Relaxed surfaces of La5Si3O13 (P63/m)

Miller indices refer to the conventional cell with roughly a = 9.8 Å, c = 7.3 Å. A slab's termination, or an adsorbate's site, needn't be the most stable one. Unless it was free, the lattice is the bulk crystal's, which may come from another functional.

A (12-32) slab (50 La, 130 O and 30 Si atoms), relaxed in r2SCAN with the first 76 atoms held:
210
Lattice="12.1596 0 0 3.5966 20.55 0 0 0 28.3004" pbc="T T F"
O 13.366 17.928 11.947
O 6.82 19.54 11.931
Si 2.431 0.391 12.227
O 1.579 4.32 12.242
O 8.36 8.137 12.219
La 7.331 14.678 12.25
O 11.843 20.483 12.305
O 3.541 1.571 12.411
La 5.774 0.235 12.512
O 10.898 0.305 12.455
La 3.532 9.425 12.454
O 5.838 12.428 12.457
Si 9.426 0.999 12.628
O 10.975 8.108 12.611
La 7.499 10.565 12.594
Si 9.489 17.053 12.551
O 2.526 7.386 12.952
O 4.324 17.661 12.952
Si 5.987 3.498 13.277
La 11.511 14.482 13.311
O 8.035 16.94 13.294
O 4.516 4.192 13.45
La 9.64 4.263 13.392
Si 9.521 7.994 13.354
O 13.173 12.619 13.448
O 11.873 2.926 13.494
La 3.319 15.622 13.451
O 7.167 4.565 13.6
O 1.676 0.177 13.663
Si 0.823 4.106 13.678
La 11.679 10.369 13.655
O 10.65 16.911 13.686
O 12.19 5.507 13.974
O 5.644 7.119 13.958
O 5.654 9.798 14.095
O 9.033 14.238 14.072
O 5.721 14.922 14.113
La 6.196 18.358 14.148
O 9.35 1.492 14.187
O 6.039 2.176 14.228
O 9.417 6.616 14.205
La 12.471 18.605 14.153
O 9.427 9.294 14.343
O 2.881 10.907 14.326
La 3.392 6.044 14.646
Si 14.248 12.308 14.623
O 13.396 16.237 14.638
O 8.018 20.053 14.614
O 7.904 11.849 14.7
La 11.753 0.792 14.85
O 3.199 13.487 14.806
O 1.899 3.794 14.853
Si 5.55 8.419 14.947
La 5.431 12.151 14.908
O 10.556 12.222 14.851
La 3.56 1.932 14.989
Si 9.084 12.916 15.024
O 10.632 20.024 15.007
O 12.545 9.027 15.348
O 14.343 19.302 15.348
La 7.572 5.848 15.706
O 4.096 8.306 15.689
Si 5.645 15.414 15.672
Si 9.179 19.911 15.749
O 9.233 3.986 15.843
La 11.539 6.988 15.846
O 4.173 16.108 15.845
La 9.297 16.179 15.788
O 11.53 14.843 15.89
O 6.825 16.481 15.996
La 7.74 1.736 16.05
O 6.711 8.277 16.082
O 13.493 12.093 16.058
Si 12.64 16.022 16.073
O 11.848 17.423 16.37
O 5.302 19.036 16.353
O 3.405 4.771 8.351
O 8.684 14.162 8.427
La 3.707 11.585 8.465
O 7.76 20.111 8.515
Si 1.79 4.64 8.586
Si 10.303 0.068 8.652
La 2.01 0.579 8.764
O 5.205 9.873 8.785
La 7.737 12.32 8.755
Si 5.19 0.88 8.894
O 8.877 0.729 9.132
La 3.891 6.92 9.121
O 2.847 13.555 9.14
O 9.686 17.59 9.129
O 11.627 0.886 9.15
O 13.702 10.919 9.209
O 9.816 3.836 9.349
La 10.245 15.487 9.293
O 1.438 3.224 9.354
O 9.944 11.454 9.424
O 13.869 19.163 9.39
O 6.296 7.579 9.528
La 4.496 15.289 9.497
O 5.264 18.965 9.469
O 3.928 1.768 9.601
O 1.557 5.905 9.617
O 9.883 6.653 9.663
Si 6.207 9.173 9.844
La 7.809 2.615 9.873
O 7.632 9.975 9.929
O 5.578 12.938 9.856
O 12.311 16.628 9.891
O 12.172 8.717 9.951
La 7.484 18.221 9.951
La 11.467 18.998 10.031
La 9.888 8.874 10.148
O 6.104 0.249 10.22
O 2.631 8.682 10.244
Si 13.457 9.645 10.2
Si 9.749 5.18 10.268
O 6.482 15.966 10.498
O 15.028 16.604 10.482
La 11.765 2.625 10.801
O 4.587 5.768 10.845
Si 9.949 12.052 10.926
La 13.683 12.795 10.897
La 3.605 3.609 10.98
Si 13.476 16.581 11.004
O 1.361 0.796 11.088
O 8.346 5.003 11.128
O 3.684 11.563 11.077
La 3.486 19 11.109
O 8.453 12.701 11.215
O 11.17 13.089 11.247
Si 4.788 12.726 11.272
O 10.941 4.94 11.414
O 5.691 9.208 11.416
La 12.829 6.679 11.647
O 4.048 14.133 11.628
O 9.605 15.717 11.611
O 9.363 2.361 11.739
O 6.11 2.952 11.73
La 6.562 6.495 11.718
O 13.344 10.305 11.72
O 9.67 18.462 11.792
O 9.961 10.744 11.926
O 13.324 15.176 11.875
O 1.747 1.238 16.426
O 5.11 5.67 16.375
O 8.997 18.501 16.509
O 1.727 6.108 16.581
La 8.509 9.919 16.583
O 8.961 13.462 16.57
O 5.708 14.053 16.561
O 5.466 0.697 16.69
O 11.024 2.281 16.673
La 2.242 9.734 16.654
O 9.38 7.206 16.884
O 4.131 11.473 16.887
Si 10.283 3.687 17.028
O 3.901 3.325 17.053
O 6.619 3.713 17.086
O 11.387 4.851 17.223
O 6.725 11.41 17.173
O 13.71 15.617 17.212
La 15.182 17.964 17.192
La 11.466 12.804 17.321
Si 5.192 20.383 17.297
La 1.388 3.619 17.403
Si 5.123 4.361 17.374
O 10.485 10.645 17.455
La 3.306 13.789 17.5
O 8.59 0.447 17.803
O 3.639 20.359 17.819
Si 5.323 11.234 18.032
Si 1.614 6.769 18.101
O 12.441 7.732 18.056
O 8.967 16.164 18.08
La 5.184 7.539 18.152
O 2.899 7.697 18.349
La 7.201 17.965 18.269
O 9.493 3.476 18.445
O 7.44 6.439 18.371
La 7.263 13.798 18.427
La 11.184 18.742 18.35
O 6.357 20.335 18.409
Si 8.864 7.241 18.456
O 5.188 9.76 18.638
O 13.514 10.508 18.685
O 11.143 14.645 18.699
La 10.575 1.125 18.803
O 8.775 8.835 18.773
O 13.404 17.999 18.832
O 5.127 4.959 18.876
O 13.633 13.189 18.946
O 4.798 17.8 18.911
La 4.827 0.926 19.008
O 5.256 12.578 18.951
O 1.369 5.495 19.092
O 12.224 2.859 19.16
La 11.18 9.493 19.179
O 3.444 15.527 19.15
O 6.195 15.684 19.168
O 8.981 19.373 19.172
Si 9.881 15.534 19.406
La 7.334 4.094 19.546
O 9.867 6.541 19.515
La 13.062 15.834 19.536
Si 4.768 16.345 19.647
Si 13.28 11.774 19.715
La 11.364 4.829 19.836
O 10.908 16.852 19.786
O 6.388 2.251 19.873
O 11.665 11.642 19.949

A (11-22) slab (40 La, 104 O and 24 Si atoms, net moment 2 μB), relaxed in r2SCAN with the first 80 atoms held:
168
Lattice="12.1596 0 0 0 16.9523 0 0 0 29.7205" pbc="T T F"
La 1.144 8.376 12.028
O 9.442 11.392 12.013
Si 0.976 11.592 12.153
O 6.79 11.17 12.348
O 0.644 3.457 12.397
Si 0.592 5.085 12.435
O 6.478 4.491 12.578
Si 0.187 0.275 12.734
La 6.358 1.964 12.667
O 8.47 16.164 12.73
O 3.956 2.916 12.818
O 8.343 6.348 12.823
La 6.218 14.888 12.77
O 0.083 15.609 12.81
O 12.059 12.513 12.946
O 5.598 7.442 13.227
O 1.767 10.604 13.189
O 1.641 0.788 13.282
O 5.352 0 13.408
O 11.432 8.476 13.408
O 2.983 7.688 13.534
O 11.186 1.034 13.589
O 2.857 14.825 13.628
O 4.724 12.915 13.871
O 8.44 2.128 13.993
O 0.668 5.56 13.999
O 4.541 9.82 14.006
La 10.566 10.54 14.047
La 10.426 6.512 14.15
Si 4.437 8.201 14.083
O 8.314 9.264 14.087
O 10.306 3.985 14.238
Si 4.032 3.391 14.382
O 3.98 5.019 14.419
O 9.993 14.259 14.469
Si 3.648 13.836 14.664
La 3.48 0.1 14.788
La 6.386 11.302 14.811
O 7.341 14.036 14.804
La 0.306 14.127 14.811
La 0.379 2.825 14.91
O 5.503 2.916 14.917
La 6.459 5.651 14.91
La 9.365 16.852 14.932
Si 9.196 3.116 15.056
O 2.851 2.694 15.252
O 8.864 11.933 15.301
Si 8.813 13.562 15.339
O 2.539 12.967 15.482
O 4.531 7.688 15.634
Si 8.408 8.751 15.637
La 2.419 10.44 15.571
La 2.279 6.412 15.674
O 8.304 7.133 15.714
O 0.017 11.392 15.721
O 4.404 14.825 15.727
O 8.12 4.037 15.85
O 9.988 2.128 16.093
O 1.659 15.918 16.131
O 9.861 9.264 16.186
O 7.493 0 16.312
O 1.413 8.476 16.312
O 11.204 16.164 16.438
O 11.077 6.348 16.532
O 7.247 9.51 16.493
O 0.785 4.439 16.775
O 0.602 1.343 16.91
O 4.501 10.604 16.897
O 8.889 14.036 16.903
O 4.375 0.788 16.991
La 6.627 2.064 16.951
Si 0.498 16.678 16.987
O 6.367 12.462 17.142
La 6.487 14.988 17.054
Si 0.092 11.867 17.286
O 0.041 13.496 17.323
O 6.054 5.782 17.373
Si 11.869 5.36 17.568
O 3.402 5.56 17.707
La 11.7 8.577 17.692
O 11.232 14.878 7.965
O 4.233 9.356 8.407
O 0.138 12.307 8.532
O 5.866 13.899 8.558
La 6.493 10.287 8.728
La 2.204 11.355 8.955
O 3.115 13.698 9.027
Si 11.556 13.671 8.97
La 7.983 14.268 9.165
La 11.948 16.728 9.224
Si 4.655 13.413 9.476
O 4.683 11.768 9.599
La 10.245 10.666 9.684
O 10.171 13.141 9.723
Si 4.039 8.781 9.901
O 8.326 9.343 9.863
O 7.729 11.926 9.937
O 2.008 16.886 10.139
O 3.727 7.26 10.212
O 0.161 14.461 10.23
O 9.714 16.016 10.383
O 2.855 9.702 10.638
O 7.11 16.012 10.572
O 5.411 9.298 10.714
O 6.712 6.354 10.822
La 2.216 2.038 11.127
O 8.617 4.295 11.071
O 4.741 13.913 11.061
La 2.379 14.851 11.103
O 8.441 1.379 11.208
O 0.117 10.601 11.178
Si 8.45 16.73 11.181
O 12.028 0.924 11.266
O 2.116 12.385 11.31
Si 7.969 11.954 11.551
Si 7.604 5.337 11.721
La 4.283 5.717 11.721
O 1.82 5.775 11.656
La 10.255 3.008 11.792
La 7.415 8.412 11.809
O 8.012 13.568 11.791
La 4.275 11.248 11.933
La 10.369 14.189 11.937
O 11.252 5.506 12.004
O 1.593 11.447 17.717
La 2.475 2.765 17.783
La 8.57 5.705 17.787
O 4.832 3.384 17.929
La 5.428 8.54 17.91
La 2.59 13.944 17.929
La 8.561 11.235 17.999
Si 5.241 11.615 17.999
O 11.025 11.177 18.064
Si 4.876 4.999 18.169
O 10.728 4.569 18.411
Si 4.394 0.223 18.539
O 0.57 6.35 18.542
O 4.402 15.574 18.513
O 0.816 16.029 18.455
La 10.465 2.102 18.616
O 4.228 12.658 18.649
La 10.628 14.915 18.594
O 8.103 3.039 18.659
O 6.132 10.599 18.899
O 7.433 7.654 19.008
O 5.734 0.941 19.149
O 9.99 7.249 19.084
O 3.131 0.938 19.337
O 0.524 2.493 19.487
O 9.118 9.692 19.509
O 10.836 0.068 19.581
O 5.117 5.025 19.783
Si 8.805 8.171 19.82
O 4.516 7.608 19.855
O 2.672 3.815 19.998
La 2.596 6.292 20.036
O 8.159 5.183 20.121
Si 8.188 3.538 20.244
La 0.895 0.226 20.496
La 4.86 2.685 20.554
Si 1.285 3.285 20.748
O 9.728 3.255 20.695
La 10.633 5.595 20.77
La 6.35 6.665 20.991
O 6.977 3.052 21.162
O 0.541 4.648 21.184
O 8.612 7.594 21.314
O 1.607 2.078 21.755

A (11-22) slab (40 La, 104 O and 24 Si atoms), relaxed in r2SCAN with the first 74 atoms held:
168
Lattice="12.1596 0 0 0 16.9523 0 0 0 28.7386" pbc="T T F"
O 8.44 2.128 12.051
O 0.668 5.56 12.056
Si 4.437 8.201 12.14
O 8.314 9.264 12.144
O 4.541 9.82 12.063
La 10.566 10.54 12.104
La 10.426 6.512 12.207
O 10.306 3.985 12.296
Si 4.032 3.391 12.439
O 3.98 5.019 12.477
O 9.993 14.259 12.526
Si 3.648 13.836 12.721
La 3.48 0.1 12.845
La 6.386 11.302 12.868
O 7.341 14.036 12.861
La 0.306 14.127 12.868
La 0.379 2.825 12.967
O 5.503 2.916 12.974
La 6.459 5.651 12.967
La 9.365 16.852 12.989
Si 9.196 3.116 13.114
O 2.851 2.694 13.309
O 8.864 11.933 13.358
Si 8.813 13.562 13.396
O 2.539 12.967 13.539
La 2.419 10.44 13.628
La 2.279 6.412 13.731
O 4.531 7.688 13.691
Si 8.408 8.751 13.695
O 8.304 7.133 13.771
O 0.017 11.392 13.779
O 4.404 14.825 13.784
O 8.12 4.037 13.907
O 9.988 2.128 14.15
O 9.861 9.264 14.243
O 1.659 15.918 14.188
O 7.493 0 14.369
O 1.413 8.476 14.369
O 11.204 16.164 14.495
O 11.077 6.348 14.589
O 7.247 9.51 14.55
O 0.785 4.439 14.832
O 4.375 0.788 15.048
O 0.602 1.343 14.967
La 6.627 2.064 15.008
O 4.501 10.604 14.954
O 8.889 14.036 14.96
Si 0.498 16.678 15.044
La 6.487 14.988 15.111
O 6.367 12.462 15.199
Si 0.092 11.867 15.343
O 6.054 5.782 15.43
O 0.041 13.496 15.38
Si 11.869 5.36 15.625
La 11.7 8.577 15.749
La 2.447 2.825 15.772
O 3.402 5.56 15.765
La 8.527 5.651 15.772
La 5.426 8.376 15.893
La 8.599 11.302 15.871
O 1.564 11.392 15.878
La 2.52 14.127 15.871
Si 5.257 11.592 16.017
O 11.072 11.17 16.213
O 4.925 3.457 16.262
Si 4.874 5.085 16.3
O 10.759 4.491 16.443
La 10.639 1.964 16.532
Si 4.469 0.275 16.598
La 10.499 14.888 16.635
O 0.592 16.164 16.595
O 8.237 2.916 16.682
O 0.465 6.348 16.688
O 4.365 15.609 16.675
La 10.228 10.53 8.104
La 9.911 6.579 8.239
O 7.947 10.903 8.327
O 9.229 15.798 8.443
O 7.484 6.538 8.8
O 9.527 8.52 9.146
O 6.584 16.513 9.178
O 8.391 1.363 9.275
O 9.017 4.527 9.251
O 2.094 12.129 9.258
Si 8.202 16.698 9.271
O 11.876 0.82 9.5
O 12.094 10.422 9.541
O 1.924 5.729 9.708
Si 7.846 11.839 9.66
O 7.621 13.432 9.655
Si 7.752 5.33 9.884
O 11.543 6.131 9.878
La 7.32 8.663 9.94
La 10.083 14.323 9.922
La 10.349 2.481 9.952
La 3.988 11.17 9.989
La 4.134 5.534 10.099
Si 0.938 11.554 10.214
O 6.422 4.492 10.305
La 1.062 8.285 10.251
O 9.352 11.608 10.308
O 0.305 3.585 10.422
Si 0.603 5.146 10.46
O 6.626 11.114 10.518
La 6.365 1.867 10.661
O 4.042 3.09 10.841
La 6.177 14.998 10.876
O 8.458 16.116 10.852
Si 0.077 0.296 10.97
O 12.143 12.575 11.041
O 11.849 15.67 11.176
O 8.204 6.113 11.259
O 5.582 7.346 11.328
O 1.835 10.582 11.256
O 2.97 7.662 11.645
O 5.455 0.095 11.713
O 1.429 0.78 11.745
O 11.559 8.46 11.746
O 2.954 14.872 11.709
O 11.108 1.175 11.877
O 4.671 12.798 11.943
O 4.235 12.63 16.796
O 9.957 7.301 16.862
O 9.506 0.016 16.992
O 7.477 7.696 16.993
O 3.45 8.381 17.026
O 5.951 10.556 17.029
O 5.936 0.814 17.094
O 3.323 1.13 17.411
O 0.701 2.362 17.48
O 7.071 14.847 17.482
O 9.215 9.758 17.563
O 8.922 12.853 17.697
Si 8.828 8.18 17.768
O 4.864 5.386 17.898
O 0.448 9.312 17.887
La 2.729 10.431 17.863
La 2.541 6.609 18.078
O 2.279 14.315 18.221
Si 8.303 3.33 18.279
O 8.601 4.89 18.318
O 2.483 3.984 18.434
O 11.713 13.82 18.43
La 7.843 0.191 18.487
Si 7.967 13.875 18.525
La 4.771 2.942 18.639
La 4.917 14.259 18.75
La 10.716 5.995 18.786
La 10.982 11.105 18.817
La 1.585 16.765 18.798
O 9.522 2.344 18.86
Si 1.153 3.146 18.854
O 6.981 2.747 19.03
O 1.284 11.996 19.083
Si 1.059 13.589 19.078
O 9.189 7.656 19.239
O 8.971 15.006 19.197
O 12.048 3.949 19.488
O 0.515 7.113 19.464
Si 0.703 8.73 19.467
O 6.812 13.3 19.481
O 2.322 8.915 19.56
O 11.537 16.908 19.592
O 1.421 1.938 19.939
O 11.836 9.63 20.295
O 0.958 14.525 20.412
La 11.153 1.897 20.5
La 10.837 14.898 20.634

A (11-21) slab (30 La, 78 O and 18 Si atoms), relaxed in r2SCAN with the first 50 atoms held:
126
Lattice="12.1596 0 0 0.3425 12.1548 0 0 0 28.0343" pbc="T T F"
O 11.005 5.141 11.847
La 9.56 0.351 11.87
La 0.547 3.271 11.97
La 8.527 4.349 11.958
La 4.66 8.472 12.027
La 0.481 9.55 12.014
La 3.285 0.315 12.114
O 2.182 7.68 12.137
O 6.681 2.739 12.459
O 2.157 5.065 12.528
O 9.279 10.12 12.658
O 8.507 6.829 12.752
O 10.455 2.41 12.913
O 1.413 1.374 13.005
La 4.56 4.293 13.105
Si 2.233 6.517 13.278
O 7.738 0.523 13.619
O 4.256 10.329 13.65
O 5.124 0.914 13.658
Si 6.577 1.666 13.672
O 6.322 8.02 13.839
O 6.642 5.358 13.913
Si 7.398 6.809 13.946
O 3.705 6.57 13.992
O 1.604 10.414 14.043
La 6.728 10.482 13.983
La 10.74 6.501 14.052
Si 10.071 10.174 14.089
O 10.826 11.625 14.122
O 11.147 8.963 14.196
Si 10.549 3.163 14.362
O 12.002 3.914 14.377
O 9.388 4.306 14.415
O 1.053 6.654 14.385
Si 3.076 10.466 14.756
La 0.407 0.536 14.929
O 3.554 3.455 15.03
O 6.671 2.419 15.122
O 8.961 10.154 15.282
O 8.19 6.863 15.377
O 3.152 11.918 15.507
O 10.445 2.089 15.576
La 1.682 4.514 15.92
O 3.127 9.303 15.897
La 4.828 7.433 16.02
La 0.649 8.512 16.008
La 8.599 0.479 16.077
La 4.42 1.558 16.064
La 7.566 4.477 16.164
O 6.463 11.842 16.187
La 8.493 11.438 7.998
La 4.062 0.285 8.112
O 8.451 1.889 8.14
La 5.965 8.415 8.209
O 2.795 10.894 8.472
O 5.236 6.193 8.643
O 8.094 9.215 8.697
O 4.294 2.588 8.81
O 5.823 10.642 8.983
La 0.142 0.003 9.2
Si 9.697 1.837 9.18
O 11.255 2.244 9.195
O 9.878 0.17 9.379
O 3.69 8.463 9.434
Si 2.695 9.754 9.629
O 2.275 1.272 9.823
La 6.547 2.333 9.75
O 2.1 3.954 9.83
O 0.177 6.239 9.827
O 1.125 9.394 9.763
Si 3.107 2.707 9.933
La 2.384 6.262 9.902
O 9.543 6.343 10.093
Si 5.766 6.017 10.15
O 7.835 11.922 10.293
O 6.688 4.718 10.448
Si 6.35 11.291 10.385
O 5.029 0.43 10.494
O 6.488 7.485 10.486
O 8.949 2.43 10.556
Si 11.032 6.35 10.734
La 8.728 8.394 10.793
O 3.128 10.342 11.11
O 4.515 6.03 11.22
O 12.021 11.633 11.295
O 3.752 2.719 11.442
O 6.285 10.236 11.618
O 11.062 7.727 11.672
O 11.183 6.747 16.416
O 6.406 9.256 16.362
O 1.215 2.11 16.592
O 5.448 5.349 16.74
O 0.794 10.954 16.814
O 2.18 6.641 16.924
La 8.741 8.589 17.241
Si 6.437 10.633 17.3
O 8.177 2.399 17.478
O 12.097 4.398 17.539
O 10.981 9.498 17.548
O 10.438 0.11 17.587
Si 11.118 5.692 17.649
O 9.632 5.062 17.742
O 7.925 10.64 17.941
Si 11.703 10.967 17.884
Si 1.859 2.122 18.101
La 2.924 10.722 18.133
O 2.866 0.874 18.206
O 2.691 3.557 18.211
O 5.132 10.743 18.206
La 10.579 2.496 18.284
O 4.185 7.586 18.272
Si 2.613 7.229 18.406
O 1.62 8.521 18.601
O 7.247 4.659 18.656
O 5.871 2.584 18.836
La 4.824 4.826 18.835
Si 7.429 2.992 18.855
O 11.645 6.341 19.051
O 0.672 2.241 19.224
O 9.375 7.769 19.338
O 12.233 10.79 19.391
O 2.513 6.089 19.563
La 11.504 8.569 19.825
O 8.675 2.94 19.894
La 0.904 4.543 19.923
La 8.976 5.545 20.036

A (12-32) slab (50 La, 130 O and 30 Si atoms), relaxed in r2SCAN with the first 86 atoms held:
210
Lattice="12.1596 0 0 3.5966 20.55 0 0 0 29.296" pbc="T T F"
O 12.545 9.027 12.253
O 14.343 19.302 12.253
La 7.572 5.848 12.611
O 4.096 8.306 12.594
Si 5.645 15.414 12.577
O 9.233 3.986 12.748
O 4.173 16.108 12.75
La 9.297 16.179 12.693
Si 9.179 19.911 12.654
La 11.539 6.988 12.751
O 11.53 14.843 12.794
O 6.825 16.481 12.9
La 7.74 1.736 12.955
O 6.711 8.277 12.986
O 13.493 12.093 12.963
Si 12.64 16.022 12.978
O 11.848 17.423 13.274
O 5.302 19.036 13.258
O 1.715 1.164 13.395
O 5.094 5.604 13.372
O 1.782 6.288 13.413
La 2.257 9.725 13.448
La 8.532 9.972 13.453
O 9.008 13.408 13.487
O 5.696 14.092 13.528
O 9.075 18.532 13.505
O 5.488 0.661 13.643
O 11.101 2.273 13.626
Si 10.309 3.674 13.923
O 9.457 7.603 13.938
O 4.079 11.419 13.914
La 15.209 17.961 13.946
O 3.965 3.215 14
O 11.419 4.854 14.106
La 11.41 12.708 14.15
La 1.492 3.517 14.208
O 6.617 3.588 14.151
O 13.716 15.711 14.153
Si 5.208 20.336 14.247
Si 5.145 4.282 14.324
O 6.693 11.39 14.307
La 3.218 13.848 14.29
O 8.606 0.394 14.648
O 10.404 10.669 14.648
Si 1.706 6.781 14.972
Si 5.24 11.277 15.049
La 7.23 17.764 15.007
O 3.754 20.222 14.989
La 5.358 7.545 15.088
O 12.394 7.475 15.145
O 8.891 15.902 15.143
La 11.197 18.905 15.146
O 7.591 6.209 15.19
O 2.886 7.847 15.296
O 9.554 3.46 15.358
Si 8.701 7.389 15.373
La 7.397 13.652 15.35
O 6.368 20.193 15.382
O 7.909 8.789 15.67
O 13.522 10.402 15.653
La 10.478 1.091 15.843
La 4.593 1.338 15.848
O 13.532 13.08 15.791
O 4.751 17.521 15.768
O 13.599 18.204 15.809
O 5.069 4.775 15.883
O 1.757 5.458 15.924
O 5.136 9.899 15.901
O 5.146 12.577 16.038
O 10.759 14.19 16.022
O 12.299 2.786 16.31
La 11.27 9.327 16.341
Si 9.967 15.591 16.318
O 9.114 19.519 16.333
O 3.622 15.132 16.396
La 7.471 4.074 16.545
O 9.777 7.077 16.548
O 6.274 15.504 16.546
O 11.077 16.77 16.502
Si 13.428 11.702 16.642
La 13.309 15.434 16.604
O 2.754 2.757 16.702
La 11.438 5.215 16.685
Si 4.802 16.199 16.719
O 6.465 2.035 17.044
O 8.264 12.31 17.044
O 1.546 0.967 7.876
La 11.822 2.124 8.112
La 3.585 3.982 8.405
La 12.635 6.166 8.629
O 9.367 2.378 8.74
O 5.839 3.328 8.666
O 9.621 15.632 8.718
O 9.876 6.48 8.831
O 9.701 18.448 8.94
O 6.968 19.705 8.916
Si 2.504 0.513 9.074
O 1.321 3.695 9.153
La 5.742 0.088 9.288
O 3.654 1.682 9.34
O 2.723 5.979 9.284
O 11.749 20.484 9.302
O 10.822 0.343 9.413
La 7.639 14.474 9.545
Si 9.327 1.001 9.612
Si 9.525 17.009 9.583
Si 10.022 7.55 10.041
O 11.668 7.887 9.965
La 11.614 14.6 10.046
La 9.606 4.35 10.057
O 4.379 17.512 10.07
Si 6.002 3.441 10.26
La 3.369 15.68 10.348
O 8.113 16.803 10.437
O 1.75 0.404 10.55
O 9.513 9.039 10.459
O 12.973 12.677 10.459
O 11.597 2.823 10.573
La 11.541 10.269 10.606
Si 0.695 3.844 10.656
O 4.53 4.042 10.771
O 7.268 4.297 10.805
O 12.209 5.324 10.845
O 10.7 16.841 10.752
La 6.186 18.429 10.846
O 6.047 1.963 10.999
O 5.662 7.082 10.963
O 5.782 14.925 11.018
La 12.427 18.679 11.014
O 9.435 14.242 11.101
O 9.277 1.316 11.226
O 5.795 9.911 11.197
O 2.869 10.992 11.244
O 9.575 6.567 11.328
O 7.575 12.53 11.284
La 3.54 6.148 11.474
Si 14.176 12.341 11.498
O 8.081 20.068 11.482
La 5.22 12.005 11.613
O 13.419 16.247 11.556
La 11.732 0.717 11.737
La 3.633 1.849 11.797
O 1.784 3.542 11.817
Si 5.566 8.457 11.818
O 3.117 13.549 11.763
Si 9.001 12.894 11.933
O 10.096 11.684 11.963
O 10.681 19.944 12.029
O 11.926 11.669 17.267
O 12.511 19.929 17.333
Si 13.605 18.719 17.363
Si 1.285 2.606 17.478
O 5.066 7.52 17.479
La 3.217 9.214 17.499
O 7.33 18.064 17.533
La 7.278 10.346 17.559
O 9.188 15.366 17.74
La 5.227 19.608 17.683
La 3.31 4.916 17.822
O 2.366 11.545 17.813
Si 8.43 19.272 17.798
O 9.435 4.496 17.968
O 15.032 19.082 18.012
O 3.982 0.071 18.052
O 1.056 1.152 18.099
O 9.733 9.747 18.07
O 13.172 17.371 18.195
O 1.189 3.981 18.333
O 12.963 9.1 18.297
La 10.179 12.933 18.282
O 4.665 16.687 18.278
O 6.801 5.739 18.451
O 11.742 6.766 18.491
O 2.321 7.022 18.525
La 4.262 13.184 18.45
O 11.906 14.771 18.544
Si 6.156 7.219 18.64
La 7.469 0.793 18.69
O 7.413 8.239 18.722
O 5.101 10.659 18.746
O 9.497 2.024 18.837
O 9.634 18.936 18.837
O 14.494 14.81 18.859
La 7.078 15.933 18.948
Si 13.009 7.622 19.036
La 9.404 6.712 19.239
O 6.068 14.101 19.226
O 7.343 3.176 19.331
Si 8.989 3.513 19.255
La 10.992 17.012 19.25
Si 9.683 10.061 19.684
Si 13.082 14.604 19.713
La 14.968 17.139 19.751
O 8.188 10.72 19.883
O 4.127 5.085 20.012
O 3.196 9.381 19.956
La 13.268 10.975 20.008
O 10.858 11.128 19.994
O 5.53 7.369 20.143
Si 4.347 10.55 20.222
O 3.48 11.908 20.38
O 12.905 13.165 20.356
O 9.134 4.583 20.465
O 13.172 7.735 20.63
O 9.643 8.685 20.556
O 12.986 15.98 20.578
La 6.375 4.897 20.667
La 3.265 7.082 20.891
La 7.188 8.939 21.185
O 5.304 10.096 21.42
